Relaxed point defects in LaNdO3 (R3c)

Each is one defect in a periodic cell, named by the atoms that it adds and removes. Nearby atoms may have rearranged, and its site needn't be the most stable one. Unless it was free, the lattice is the bulk crystal's, which may come from another functional.

One O vacancy (La12Nd12O35, charge +2), loosely relaxed in r2SCAN:
59
Lattice="6.1711 -7.1258 -5.1947 -3.0856 8.9072 -5.1947 6.1711 7.1258 5.1947" pbc="T T T"
O 4.417 3.422 -9.026
Nd 2.913 1.761 -8.293
O 5.225 5.64 -6.551
O 2.377 3.25 -6.518
O 5.305 -2.058 -6.435
Nd 3.077 5.318 -5.639
Nd 6.257 -0.163 -5.504
La 6.106 7.095 -4.755
La 6.192 -3.661 -4.675
La 0.038 7.118 -4.744
La 2.936 1.798 -4.57
O 7.104 -1.509 -3.952
O 4.402 0 -3.957
O 6.963 1.578 -3.983
O 4.068 3.809 -3.971
O 3.961 -3.837 -3.857
O 0.785 1.585 -3.898
O 1.303 5.22 -3.948
O 7.482 5.357 -3.86
O 3.88 6.888 -3.933
O 7.029 9.141 -3.905
O 4.412 10.647 -3.88
O -2.165 6.934 -3.81
O 0.908 9.182 -3.842
Nd 3.121 -1.783 -3.041
Nd -0.047 3.578 -2.954
Nd 6.191 3.576 -2.998
Nd 3.096 8.899 -3.001
La 3.089 5.326 -2.158
La 0.086 10.831 -2.187
La 6.144 0.044 -2.082
La 9.246 5.354 -2.071
La 6.135 10.726 -2.085
O 2.289 -0.204 -1.361
O 8.396 -0.201 -1.355
O 4.877 -1.826 -1.339
O 5.229 2.069 -1.283
O 1.789 3.487 -1.304
O 7.936 3.507 -1.283
O 5.319 5.124 -1.305
O 2.151 7.38 -1.308
O 8.459 7.48 -1.253
O 4.852 8.87 -1.308
O 2.254 10.516 -1.307
O 5.227 12.777 -1.316
O 1.768 14.204 -1.309
O 11.443 2.01 -1.231
Nd 3.085 1.758 -0.405
Nd 9.246 1.777 -0.402
Nd 6.16 7.118 -0.441
Nd 3.095 12.503 -0.353
La 6.194 3.578 0.489
La 3.091 8.935 0.464
O 7.145 5.651 1.24
O 4.431 7.093 1.254
O 3.984 10.977 1.329
O 3.913 3.332 1.358
Nd 3.101 5.417 2.172
La 6.192 7.111 3.057

One O vacancy (La12Nd12O35), relaxed in r2SCAN:
59
Lattice="6.1711 -7.1258 -5.1947 -3.0856 8.9072 -5.1947 6.1711 7.1258 5.1947" pbc="T T T"
O 4.416 3.481 -9.104
Nd 3.062 1.771 -8.232
O 5.331 -2.019 -6.464
O 2.266 3.321 -6.484
O 5.249 5.603 -6.503
O 1.77 7.066 -6.478
Nd 6.227 -0.057 -5.552
Nd 3.087 5.329 -5.6
La 6.171 -3.595 -4.701
La 3.037 1.777 -4.668
La 0 7.147 -4.678
La 6.177 7.115 -4.715
O 0.992 9.231 -3.952
O 3.93 -3.799 -3.885
O 7.063 -1.539 -3.855
O 4.397 -0.032 -3.88
O 7.053 1.514 -3.869
O 0.8 1.56 -3.898
O 3.998 3.816 -3.887
O 1.308 5.295 -3.897
O 7.487 5.285 -3.908
O -2.28 6.917 -3.931
O 3.935 6.89 -3.902
O 7.069 9.184 -3.885
O 4.39 10.649 -3.901
Nd 3.095 -1.785 -2.989
Nd 6.178 3.543 -3.035
Nd -0.007 3.577 -2.986
Nd 3.108 8.899 -3.003
La 0.072 10.759 -2.185
La 6.156 0 -2.076
La 3.1 5.331 -2.12
La 9.257 5.366 -2.107
La 6.18 10.691 -2.105
O 2.244 -0.223 -1.305
O 8.411 -0.228 -1.286
O 11.408 2.04 -1.292
O 5.241 2.076 -1.321
O 1.763 3.518 -1.299
O 7.948 3.515 -1.31
O 5.346 5.125 -1.327
O 2.171 7.388 -1.29
O 8.313 7.414 -1.315
O 4.862 8.863 -1.301
O 2.254 10.47 -1.311
O 5.25 12.751 -1.293
O 1.763 14.192 -1.322
Nd 3.085 1.782 -0.443
Nd 9.248 1.782 -0.4
Nd 6.167 7.125 -0.415
Nd 3.098 12.483 -0.408
La 6.178 3.572 0.457
La 3.103 8.924 0.483
O 3.903 3.374 1.261
O 7.116 5.625 1.282
O 4.39 7.072 1.285
O 4.022 10.982 1.298
Nd 3.073 5.37 2.192
La 6.169 7.12 3.074

One O vacancy (La12Nd12O35, charge -2), loosely relaxed in r2SCAN:
59
Lattice="6.1711 -7.1258 -5.1947 -3.0856 8.9072 -5.1947 6.1711 7.1258 5.1947" pbc="T T T"
O 4.417 3.509 -9.101
Nd 3.098 1.774 -8.208
O 5.237 5.63 -6.5
O 1.795 7.023 -6.478
O 5.3 -2.047 -6.448
O 2.225 3.322 -6.444
Nd 6.177 0.072 -5.552
Nd 3.108 5.306 -5.548
La 6.166 -3.537 -4.701
La 6.208 7.104 -4.715
La 3.051 1.788 -4.645
La -0.05 7.173 -4.599
O 1.072 9.232 -4.057
O 7.467 5.238 -3.95
O 9.92 6.92 -4.044
O 3.919 -3.795 -3.877
O 7.087 -1.55 -3.856
O 4.399 -0.037 -3.856
O 0.784 1.558 -3.868
O 1.272 5.351 -3.85
O 3.965 6.877 -3.87
O 7.083 9.189 -3.904
O 7.19 1.435 -3.715
O 3.816 3.833 -3.741
Nd 6.117 3.484 -3.163
Nd 0.002 3.596 -2.97
Nd 3.121 8.9 -3.019
Nd 3.102 -1.789 -2.945
La 9.264 5.39 -2.157
La 0.049 10.659 -2.173
La 6.193 -0.032 -2.07
La 3.083 5.357 -2.05
La 6.194 10.69 -2.119
O 5.236 2.074 -1.381
O 2.231 -0.214 -1.289
O 11.406 2.031 -1.308
O 1.744 3.53 -1.263
O 7.988 3.523 -1.341
O 5.359 5.152 -1.342
O 2.175 7.446 -1.268
O 8.284 7.427 -1.332
O 4.89 8.863 -1.312
O 2.268 10.433 -1.344
O 5.239 12.73 -1.308
O 8.444 -0.242 -1.249
Nd 3.084 12.461 -0.468
Nd 3.105 1.797 -0.435
Nd 9.256 1.785 -0.419
Nd 6.177 7.131 -0.407
La 6.195 3.581 0.367
La 3.111 8.92 0.494
O 3.948 3.392 1.222
O 7.475 1.744 1.266
O 7.131 5.621 1.283
O 4.393 7.068 1.293
O 4.054 11.002 1.263
Nd 3.078 5.327 2.191
La 6.164 7.12 3.084
O 4.849 5.272 3.843

One O vacancy (La12Nd12O35, charge -4), loosely relaxed in r2SCAN:
59
Lattice="6.1711 -7.1258 -5.1947 -3.0856 8.9072 -5.1947 6.1711 7.1258 5.1947" pbc="T T T"
Nd 3.252 1.751 -8.098
O 5.299 -2.033 -6.46
O 1.828 6.985 -6.49
O 2.225 3.308 -6.4
O 5.243 5.663 -6.447
Nd 6.091 0.141 -5.609
Nd 3.146 5.27 -5.504
La 6.164 -3.512 -4.704
La 3.06 1.703 -4.662
La 6.264 7.125 -4.641
La -0.011 7.224 -4.58
O 1.194 9.271 -4.222
O 7.472 5.193 -3.995
O -2.375 6.891 -4.022
O 7.573 -5.31 -3.941
O 3.902 -3.793 -3.89
O 7.107 9.223 -3.927
O 4.395 10.629 -3.929
O 7.109 -1.545 -3.838
O 4.368 -0.104 -3.842
O 0.718 1.549 -3.834
O 1.283 5.392 -3.826
O 4.003 6.869 -3.832
O 7.158 1.442 -3.726
O 3.775 3.827 -3.685
Nd 6.081 3.478 -3.202
Nd 9.248 -1.818 -2.961
Nd 0.002 3.617 -2.985
Nd 3.118 8.884 -3.003
Nd 3.087 -1.828 -2.905
La 0.095 10.716 -2.245
La 6.193 -0.053 -2.071
La 9.237 5.437 -2.139
La 6.241 10.623 -2.139
La 3.079 5.356 -2.013
O 8.004 7.372 -1.556
O 5.266 2.069 -1.425
O 2.273 10.45 -1.37
O 2.209 -0.235 -1.263
O 11.397 2.068 -1.319
O 7.99 3.518 -1.34
O 1.699 3.562 -1.263
O 5.351 5.141 -1.335
O 4.864 8.887 -1.27
O 5.265 12.672 -1.303
O 1.782 14.174 -1.328
O 8.429 -0.245 -1.219
O 2.204 7.425 -1.237
Nd 3.102 1.825 -0.505
Nd 3.119 12.451 -0.452
Nd 9.266 1.784 -0.421
Nd 6.134 7.135 -0.363
La 6.205 3.557 0.334
La 3.081 8.912 0.513
O 3.961 3.467 1.099
O 7.121 5.606 1.303
O 4.041 10.985 1.267
O 4.324 7.084 1.369
La 6.149 7.142 3.113

One O vacancy (La12Nd12O35, charge -3, atomic moments summing to 0.5 μB), loosely relaxed in r2SCAN:
59
Lattice="6.1711 -7.1258 -5.1947 -3.0856 8.9072 -5.1947 6.1711 7.1258 5.1947" pbc="T T T"
Nd 3.154 1.765 -8.189
O 5.302 -2.046 -6.456
O 5.244 5.634 -6.478
O 1.799 7.016 -6.477
O 2.219 3.335 -6.435
Nd 6.152 0.1 -5.561
Nd 3.12 5.3 -5.534
La 6.162 -3.521 -4.705
La 3.071 1.765 -4.693
La 6.233 7.107 -4.68
La -0.033 7.191 -4.588
O 1.116 9.25 -4.111
O 7.472 5.207 -3.975
O 7.532 -5.358 -3.912
O 3.911 -3.792 -3.884
O 4.388 -0.065 -3.856
O 0.765 1.552 -3.851
O 3.98 6.877 -3.861
O 7.077 9.199 -3.903
O 7.091 -1.548 -3.836
O 1.276 5.371 -3.84
O 7.193 1.424 -3.694
O 3.799 3.843 -3.729
Nd 6.102 3.47 -3.184
Nd 0.008 3.598 -2.979
Nd 3.125 8.898 -3.016
Nd 3.092 -1.8 -2.933
La 9.256 5.403 -2.153
La 0.069 10.679 -2.19
La 6.193 -0.04 -2.06
La 6.211 10.664 -2.126
La 3.086 5.357 -2.041
O 5.243 2.072 -1.394
O 8.153 7.381 -1.445
O 2.282 10.448 -1.366
O 2.222 -0.225 -1.271
O 11.4 2.047 -1.311
O 1.727 3.546 -1.257
O 7.99 3.517 -1.34
O 5.349 5.153 -1.332
O 2.187 7.439 -1.258
O 4.881 8.87 -1.297
O 5.252 12.713 -1.309
O 1.768 14.176 -1.341
O 8.435 -0.253 -1.225
Nd 3.099 1.808 -0.464
Nd 3.102 12.458 -0.465
Nd 9.258 1.78 -0.419
Nd 6.163 7.137 -0.384
La 6.197 3.575 0.35
La 3.097 8.92 0.499
O 3.952 3.42 1.181
O 3.776 14.021 1.161
O 7.472 1.741 1.263
O 7.125 5.614 1.294
O 4.356 7.079 1.334
O 4.058 10.992 1.257
Nd 3.075 5.322 2.211
La 6.158 7.131 3.102

One O vacancy (La12Nd12O35, charge -1, atomic moments summing to 0.4 μB), relaxed in r2SCAN:
59
Lattice="6.1711 -7.1258 -5.1947 -3.0856 8.9072 -5.1947 6.1711 7.1258 5.1947" pbc="T T T"
O 4.412 3.487 -9.108
Nd 3.078 1.766 -8.228
O 2.254 3.328 -6.472
O 5.24 5.605 -6.501
O 1.775 7.047 -6.473
O 5.312 -2.023 -6.449
Nd 6.2 0.029 -5.552
Nd 3.09 5.327 -5.569
La 6.164 -3.562 -4.701
La 3.047 1.792 -4.656
La 6.194 7.104 -4.711
La -0.025 7.17 -4.629
O -2.358 6.912 -3.991
O 1.048 9.248 -4.022
O 3.918 -3.794 -3.887
O 7.07 -1.546 -3.856
O 4.397 -0.023 -3.862
O 0.793 1.563 -3.886
O 1.288 5.331 -3.871
O 7.479 5.254 -3.931
O 3.952 6.886 -3.885
O 7.077 9.187 -3.892
O 4.388 10.654 -3.919
O 7.163 1.445 -3.752
O 3.883 3.836 -3.797
Nd 6.145 3.498 -3.125
Nd 3.097 -1.783 -2.965
Nd 0.003 3.592 -2.976
Nd 3.117 8.903 -3.009
La 0.053 10.697 -2.175
La 6.174 -0.015 -2.063
La 3.093 5.348 -2.078
La 9.254 5.364 -2.135
La 6.19 10.696 -2.114
O 5.231 2.08 -1.363
O 2.233 -0.215 -1.299
O 8.428 -0.248 -1.255
O 11.403 2.038 -1.304
O 1.749 3.531 -1.276
O 7.96 3.509 -1.337
O 5.361 5.138 -1.346
O 2.18 7.421 -1.27
O 8.31 7.41 -1.323
O 4.888 8.862 -1.31
O 2.264 10.449 -1.328
O 5.248 12.743 -1.298
O 1.762 14.187 -1.334
Nd 3.09 1.793 -0.444
Nd 9.247 1.781 -0.414
Nd 6.18 7.125 -0.415
Nd 3.092 12.471 -0.441
La 6.178 3.575 0.403
La 3.12 8.919 0.49
O 3.92 3.383 1.245
O 7.122 5.619 1.281
O 4.396 7.056 1.285
O 4.046 10.992 1.28
Nd 3.068 5.346 2.195
La 6.164 7.12 3.076

One O vacancy (La12Nd12O35, charge +1, atomic moments summing to 0.3 μB), relaxed in r2SCAN:
59
Lattice="6.1711 -7.1258 -5.1947 -3.0856 8.9072 -5.1947 6.1711 7.1258 5.1947" pbc="T T T"
O 4.414 3.459 -9.069
Nd 2.99 1.772 -8.253
O 5.321 -2.025 -6.461
O 2.312 3.291 -6.503
O 5.236 5.622 -6.529
O 1.779 7.071 -6.509
Nd 3.083 5.328 -5.617
Nd 6.23 -0.091 -5.535
La 6.182 -3.617 -4.692
La 0.015 7.13 -4.718
La 6.146 7.106 -4.739
La 2.991 1.782 -4.627
O 3.946 -3.815 -3.874
O 7.088 -1.508 -3.919
O 4.398 -0.021 -3.914
O 0.808 1.574 -3.896
O 7.005 1.553 -3.92
O 4.031 3.816 -3.927
O 1.306 5.263 -3.924
O 7.482 5.318 -3.884
O -2.227 6.92 -3.874
O 3.911 6.893 -3.917
O 0.942 9.2 -3.895
O 7.072 9.161 -3.902
O 4.408 10.642 -3.89
Nd 3.104 -1.785 -3.016
Nd -0.023 3.578 -2.974
Nd 6.18 3.562 -3.008
Nd 3.097 8.9 -3.002
La 0.067 10.78 -2.176
La 6.155 0.017 -2.086
La 3.092 5.331 -2.138
La 9.252 5.351 -2.094
La 6.16 10.707 -2.097
O 2.265 -0.215 -1.33
O 8.408 -0.214 -1.322
O 11.428 2.034 -1.267
O 5.238 2.067 -1.299
O 1.778 3.505 -1.302
O 7.94 3.511 -1.292
O 5.329 5.123 -1.306
O 2.155 7.386 -1.302
O 8.384 7.441 -1.277
O 4.858 8.864 -1.305
O 2.249 10.492 -1.309
O 5.24 12.758 -1.305
O 1.767 14.197 -1.317
Nd 3.086 1.771 -0.421
Nd 9.253 1.782 -0.403
Nd 6.166 7.12 -0.425
Nd 3.094 12.493 -0.384
La 6.182 3.57 0.481
La 3.092 8.927 0.473
O 3.907 3.342 1.319
O 7.123 5.633 1.266
O 4.413 7.086 1.272
O 4.004 10.974 1.31
Nd 3.087 5.39 2.178
La 6.181 7.117 3.069

One O vacancy (La12Nd12O35, charge +2), loosely relaxed in HSE06:
59
Lattice="6.1711 -7.1258 -5.1947 -3.0856 8.9072 -5.1947 6.1711 7.1258 5.1947" pbc="T T T"
O 3.984 -0.167 -8.997
O 4.417 3.411 -9.021
Nd 2.894 1.775 -8.282
O 2.397 3.259 -6.511
O 5.215 5.644 -6.544
O 1.787 7.067 -6.523
O 5.332 -2.042 -6.447
Nd 3.08 5.318 -5.626
Nd 6.291 -0.196 -5.464
La 6.108 7.087 -4.75
La 6.178 -3.677 -4.687
La 0.028 7.117 -4.732
La 2.925 1.786 -4.579
O 4.402 -0.021 -3.968
O 6.945 1.582 -3.984
O 4.071 3.801 -3.977
O 3.94 -3.817 -3.858
O 7.118 -1.521 -3.943
O 0.78 1.596 -3.894
O 1.306 5.211 -3.95
O 7.484 5.333 -3.866
O 3.869 6.898 -3.931
O 7.048 9.147 -3.909
O 4.409 10.627 -3.883
O 0.923 9.19 -3.849
Nd 3.118 -1.774 -3.02
Nd -0.041 3.588 -2.95
Nd 6.182 3.575 -3.003
Nd 3.088 8.894 -2.989
La 3.094 5.317 -2.169
La 0.111 10.855 -2.207
La 6.13 0.038 -2.082
La 9.254 5.352 -2.078
La 6.132 10.724 -2.095
O 2.305 -0.191 -1.354
O 8.395 -0.189 -1.348
O 5.21 2.068 -1.296
O 1.792 3.469 -1.305
O 7.936 3.487 -1.296
O 5.337 5.142 -1.319
O 2.138 7.374 -1.311
O 8.449 7.486 -1.265
O 4.848 8.854 -1.31
O 2.273 10.534 -1.309
O 5.219 12.778 -1.308
O 1.769 14.195 -1.306
O 11.424 2.019 -1.244
Nd 3.085 1.759 -0.405
Nd 9.248 1.78 -0.394
Nd 6.155 7.12 -0.423
Nd 3.097 12.51 -0.346
La 6.197 3.576 0.468
La 3.079 8.941 0.454
O 7.158 5.651 1.236
O 3.903 3.358 1.349
O 4.425 7.08 1.255
O 4.005 10.985 1.318
Nd 3.101 5.43 2.198
La 6.201 7.113 3.055

One O vacancy (La12Nd12O35, charge +1, atomic moments summing to 0.3 μB), relaxed in HSE06:
59
Lattice="6.1711 -7.1258 -5.1947 -3.0856 8.9072 -5.1947 6.1711 7.1258 5.1947" pbc="T T T"
O 3.92 -0.185 -9.075
O 4.412 3.45 -9.07
Nd 2.981 1.78 -8.24
O 5.34 -2.018 -6.464
O 2.304 3.303 -6.504
O 5.226 5.634 -6.529
O 1.779 7.055 -6.504
Nd 3.085 5.323 -5.604
Nd 6.262 -0.121 -5.501
La 6.171 -3.629 -4.701
La 0.01 7.136 -4.714
La 6.146 7.107 -4.738
La 2.992 1.774 -4.645
O 3.922 -3.798 -3.881
O 7.106 -1.52 -3.908
O 4.401 -0.047 -3.916
O 0.804 1.58 -3.895
O 7.004 1.552 -3.912
O 4.038 3.812 -3.927
O 1.306 5.251 -3.92
O 7.477 5.296 -3.891
O 3.901 6.902 -3.918
O 0.966 9.214 -3.904
O 7.089 9.17 -3.907
O 4.4 10.621 -3.901
Nd 3.098 -1.781 -2.996
Nd -0.021 3.577 -2.967
Nd 6.177 3.554 -3.004
Nd 3.098 8.895 -2.991
La 0.088 10.805 -2.196
La 6.154 0.015 -2.08
La 3.098 5.328 -2.144
La 9.255 5.357 -2.104
La 6.143 10.71 -2.111
O 2.273 -0.2 -1.33
O 8.42 -0.204 -1.321
O 11.405 2.039 -1.276
O 5.223 2.069 -1.302
O 1.779 3.49 -1.301
O 7.945 3.497 -1.3
O 5.346 5.133 -1.313
O 2.15 7.385 -1.297
O 8.352 7.446 -1.288
O 4.86 8.847 -1.308
O 2.272 10.507 -1.318
O 5.22 12.764 -1.303
O 1.769 14.183 -1.316
Nd 3.087 1.772 -0.414
Nd 9.248 1.782 -0.396
Nd 6.155 7.117 -0.408
Nd 3.093 12.493 -0.371
La 6.189 3.57 0.467
La 3.095 8.932 0.467
O 3.901 3.37 1.306
O 7.133 5.636 1.268
O 4.408 7.072 1.275
O 4.022 10.982 1.308
Nd 3.091 5.4 2.196
La 6.178 7.118 3.066

One O vacancy (La12Nd12O35), loosely relaxed in HSE06:
59
Lattice="6.1711 -7.1258 -5.1947 -3.0856 8.9072 -5.1947 6.1711 7.1258 5.1947" pbc="T T T"
O 4.414 3.465 -9.101
Nd 3.048 1.773 -8.224
O 5.346 -2.015 -6.467
O 2.261 3.336 -6.488
O 5.236 5.614 -6.507
O 1.775 7.05 -6.479
Nd 3.094 5.326 -5.589
Nd 6.248 -0.086 -5.523
La 6.171 -3.601 -4.708
La 3.046 1.779 -4.682
La 6.171 7.112 -4.723
La 0 7.155 -4.684
O 3.917 -3.783 -3.888
O 7.09 -1.55 -3.851
O 4.391 -0.056 -3.884
O 7.039 1.526 -3.875
O 0.796 1.572 -3.902
O 4.009 3.817 -3.889
O 1.304 5.278 -3.901
O 7.481 5.269 -3.906
O -2.295 6.938 -3.934
O 3.921 6.904 -3.904
O 1.008 9.238 -3.947
O 7.076 9.188 -3.891
O 4.38 10.631 -3.911
Nd 3.091 -1.787 -2.969
Nd 6.173 3.542 -3.024
Nd -0.005 3.574 -2.974
Nd 3.106 8.9 -2.988
La 0.081 10.773 -2.187
La 6.16 -0.006 -2.092
La 3.103 5.331 -2.13
La 9.262 5.373 -2.118
La 6.168 10.696 -2.121
O 2.256 -0.204 -1.31
O 8.425 -0.212 -1.29
O 11.391 2.042 -1.295
O 5.225 2.073 -1.326
O 1.771 3.497 -1.302
O 7.952 3.505 -1.311
O 5.357 5.136 -1.328
O 2.158 7.385 -1.291
O 8.287 7.419 -1.317
O 4.866 8.848 -1.303
O 2.272 10.489 -1.316
O 5.231 12.755 -1.291
O 1.771 14.179 -1.319
Nd 3.09 1.781 -0.421
Nd 9.246 1.786 -0.388
Nd 6.161 7.123 -0.4
Nd 3.099 12.484 -0.385
La 6.175 3.571 0.447
La 3.098 8.926 0.471
O 3.895 3.392 1.26
O 7.129 5.627 1.281
O 4.386 7.062 1.286
O 4.039 10.983 1.3
Nd 3.081 5.377 2.209
La 6.17 7.122 3.062

One O vacancy (La12Nd12O35, charge -1, atomic moments summing to 0.4 μB), relaxed in HSE06:
59
Lattice="6.1711 -7.1258 -5.1947 -3.0856 8.9072 -5.1947 6.1711 7.1258 5.1947" pbc="T T T"
O 3.798 -0.195 -9.186
O 4.411 3.467 -9.102
Nd 3.065 1.767 -8.226
La 6.224 3.576 -7.361
O 2.255 3.338 -6.475
O 5.226 5.619 -6.504
O 1.779 7.035 -6.476
O 5.324 -2.033 -6.446
Nd 3.089 5.328 -5.565
Nd 6.208 0.003 -5.543
La 6.165 -3.572 -4.706
La 3.055 1.791 -4.671
La 6.185 7.108 -4.719
La -0.025 7.171 -4.629
O 1.056 9.25 -4.009
O 3.907 -3.783 -3.882
O 7.093 -1.554 -3.859
O 4.395 -0.045 -3.869
O 0.789 1.576 -3.888
O 7.474 5.244 -3.927
O 1.28 5.312 -3.876
O 3.934 6.903 -3.894
O 7.086 9.191 -3.894
O 4.386 10.634 -3.923
O 7.144 1.456 -3.767
O 3.9 3.838 -3.81
Nd 6.148 3.497 -3.114
Nd 0 3.587 -2.963
Nd 3.113 8.907 -2.997
Nd 3.094 -1.782 -2.948
La 6.18 -0.015 -2.079
La 3.103 5.342 -2.096
La 9.257 5.368 -2.135
La 6.181 10.699 -2.119
O 5.219 2.083 -1.364
O 2.244 -0.2 -1.3
O 8.443 -0.232 -1.262
O 11.385 2.033 -1.305
O 1.756 3.508 -1.281
O 7.97 3.497 -1.329
O 5.372 5.154 -1.341
O 2.167 7.42 -1.271
O 8.286 7.421 -1.33
O 4.889 8.848 -1.313
O 2.282 10.469 -1.335
O 5.225 12.751 -1.301
O 1.765 14.174 -1.334
Nd 3.097 1.788 -0.42
Nd 9.248 1.782 -0.399
Nd 6.178 7.129 -0.404
Nd 3.093 12.477 -0.42
La 6.185 3.577 0.396
La 3.116 8.92 0.48
O 3.916 3.397 1.245
O 7.137 5.629 1.278
O 4.393 7.05 1.284
O 4.056 10.997 1.286
Nd 3.076 5.349 2.204
La 6.165 7.122 3.065

One O vacancy (La12Nd12O35, charge -2), relaxed in HSE06:
59
Lattice="6.1711 -7.1258 -5.1947 -3.0856 8.9072 -5.1947 6.1711 7.1258 5.1947" pbc="T T T"
O 4.408 3.485 -9.095
Nd 3.079 1.769 -8.218
La 6.213 3.529 -7.351
O 2.231 3.333 -6.458
O 5.217 5.646 -6.501
O 1.8 7.012 -6.485
O 5.306 -2.063 -6.447
Nd 6.184 0.064 -5.544
Nd 3.105 5.311 -5.545
La 6.169 -3.538 -4.708
La 3.07 1.791 -4.666
La 6.197 7.105 -4.722
La -0.046 7.177 -4.596
O 9.905 6.933 -4.044
O 1.083 9.238 -4.046
O 3.909 -3.783 -3.874
O 7.114 -1.558 -3.855
O 4.395 -0.059 -3.862
O 0.78 1.574 -3.87
O 7.463 5.225 -3.948
O 1.262 5.33 -3.853
O 3.945 6.897 -3.879
O 7.082 9.191 -3.906
O 4.386 10.635 -3.934
O 7.187 1.442 -3.717
O 3.821 3.843 -3.749
Nd 6.117 3.473 -3.168
Nd 0.001 3.59 -2.955
Nd 3.118 8.909 -3.005
Nd 3.099 -1.789 -2.928
La 9.265 5.386 -2.156
La 6.198 -0.033 -2.088
La 3.092 5.352 -2.066
La 6.188 10.694 -2.126
O 5.22 2.078 -1.386
O 2.29 10.455 -1.35
O 2.244 -0.197 -1.291
O 8.456 -0.229 -1.252
O 11.389 2.023 -1.305
O 1.75 3.509 -1.265
O 8 3.508 -1.327
O 5.366 5.174 -1.337
O 2.166 7.447 -1.268
O 8.268 7.43 -1.337
O 4.897 8.849 -1.315
O 5.218 12.738 -1.31
O 1.768 14.17 -1.347
Nd 3.109 1.795 -0.405
Nd 9.255 1.784 -0.405
Nd 6.18 7.137 -0.397
Nd 3.087 12.469 -0.445
La 6.197 3.584 0.354
La 3.111 8.917 0.483
O 3.942 3.41 1.218
O 7.145 5.631 1.28
O 4.391 7.054 1.289
O 4.068 11.005 1.269
Nd 3.086 5.323 2.207
La 6.168 7.123 3.071

One O vacancy (La12Nd12O35, charge -3, atomic moments summing to 0.5 μB), relaxed in HSE06:
59
Lattice="6.1711 -7.1258 -5.1947 -3.0856 8.9072 -5.1947 6.1711 7.1258 5.1947" pbc="T T T"
O 4.442 3.533 -9.102
Nd 3.154 1.749 -8.185
O 5.308 -2.06 -6.459
O 5.223 5.651 -6.481
O 1.808 7.01 -6.481
O 2.233 3.346 -6.445
Nd 6.146 0.102 -5.564
Nd 3.118 5.305 -5.527
La 6.167 -3.52 -4.713
La 3.092 1.763 -4.712
La 6.223 7.113 -4.687
La -0.029 7.197 -4.582
O 1.13 9.262 -4.098
O 7.464 5.196 -3.973
O 9.937 6.898 -4.03
O 3.905 -3.779 -3.88
O 4.385 -0.091 -3.859
O 0.747 1.565 -3.852
O 3.961 6.902 -3.867
O 7.077 9.204 -3.909
O 7.118 -1.553 -3.84
O 1.264 5.352 -3.842
O 7.185 1.436 -3.706
O 3.806 3.863 -3.735
Nd 6.096 3.461 -3.193
Nd 0.006 3.592 -2.965
Nd 3.124 8.91 -3.001
Nd 3.092 -1.803 -2.912
La 9.255 5.395 -2.151
La 0.062 10.673 -2.177
La 6.197 -0.038 -2.083
La 3.09 5.355 -2.053
La 6.215 10.665 -2.134
O 8.122 7.37 -1.457
O 5.223 2.079 -1.402
O 2.297 10.464 -1.365
O 2.233 -0.206 -1.271
O 11.385 2.037 -1.308
O 1.735 3.523 -1.262
O 7.998 3.499 -1.323
O 5.35 5.172 -1.323
O 2.179 7.442 -1.261
O 4.889 8.859 -1.302
O 5.232 12.718 -1.311
O 1.775 14.168 -1.334
O 8.449 -0.235 -1.233
Nd 3.103 1.808 -0.432
Nd 9.259 1.78 -0.403
Nd 6.17 7.143 -0.378
Nd 3.106 12.462 -0.441
La 6.198 3.581 0.339
La 3.099 8.91 0.488
O 3.946 3.435 1.183
O 7.47 1.726 1.257
O 7.143 5.623 1.293
O 4.353 7.061 1.329
O 4.068 10.988 1.263
Nd 3.082 5.319 2.226
La 6.161 7.135 3.084

One O vacancy (La12Nd12O35, charge -4), relaxed in HSE06:
59
Lattice="6.1711 -7.1258 -5.1947 -3.0856 8.9072 -5.1947 6.1711 7.1258 5.1947" pbc="T T T"
Nd 3.266 1.727 -8.076
O 5.312 -2.036 -6.46
O 5.223 5.677 -6.452
O 1.837 6.983 -6.497
O 2.232 3.318 -6.408
Nd 6.076 0.146 -5.613
Nd 3.149 5.273 -5.51
La 6.174 -3.517 -4.708
La 3.076 1.715 -4.671
La 6.251 7.132 -4.65
La -0.002 7.221 -4.58
O 1.196 9.275 -4.202
O 7.457 5.189 -3.986
O -2.369 6.885 -4.005
O 7.58 -5.325 -3.928
O 3.904 -3.78 -3.882
O 7.092 9.226 -3.928
O 4.391 10.62 -3.934
O 7.132 -1.555 -3.835
O 4.364 -0.107 -3.829
O 7.139 1.465 -3.75
O 0.697 1.558 -3.841
O 1.267 5.368 -3.834
O 3.982 6.894 -3.847
O 3.807 3.862 -3.708
Nd 6.076 3.476 -3.206
Nd 9.253 -1.824 -2.951
Nd -0.007 3.607 -2.97
Nd 3.121 8.898 -2.998
Nd 3.091 -1.831 -2.892
La 0.093 10.709 -2.233
La 6.195 -0.05 -2.096
La 9.232 5.425 -2.133
La 6.239 10.624 -2.147
La 3.079 5.359 -2.029
O 7.977 7.359 -1.563
O 5.245 2.085 -1.434
O 2.284 10.458 -1.367
O 2.223 -0.219 -1.267
O 11.389 2.055 -1.311
O 1.709 3.539 -1.27
O 7.995 3.504 -1.316
O 5.344 5.155 -1.324
O 2.196 7.432 -1.252
O 4.874 8.874 -1.284
O 5.238 12.683 -1.312
O 1.789 14.163 -1.317
O 8.443 -0.222 -1.239
Nd 3.105 1.82 -0.469
Nd 9.27 1.78 -0.405
Nd 6.136 7.138 -0.366
Nd 3.121 12.45 -0.424
La 6.208 3.57 0.328
La 3.082 8.891 0.499
O 3.958 3.468 1.116
O 7.148 5.618 1.293
O 4.043 10.978 1.273
O 4.317 7.062 1.365
La 6.153 7.142 3.093
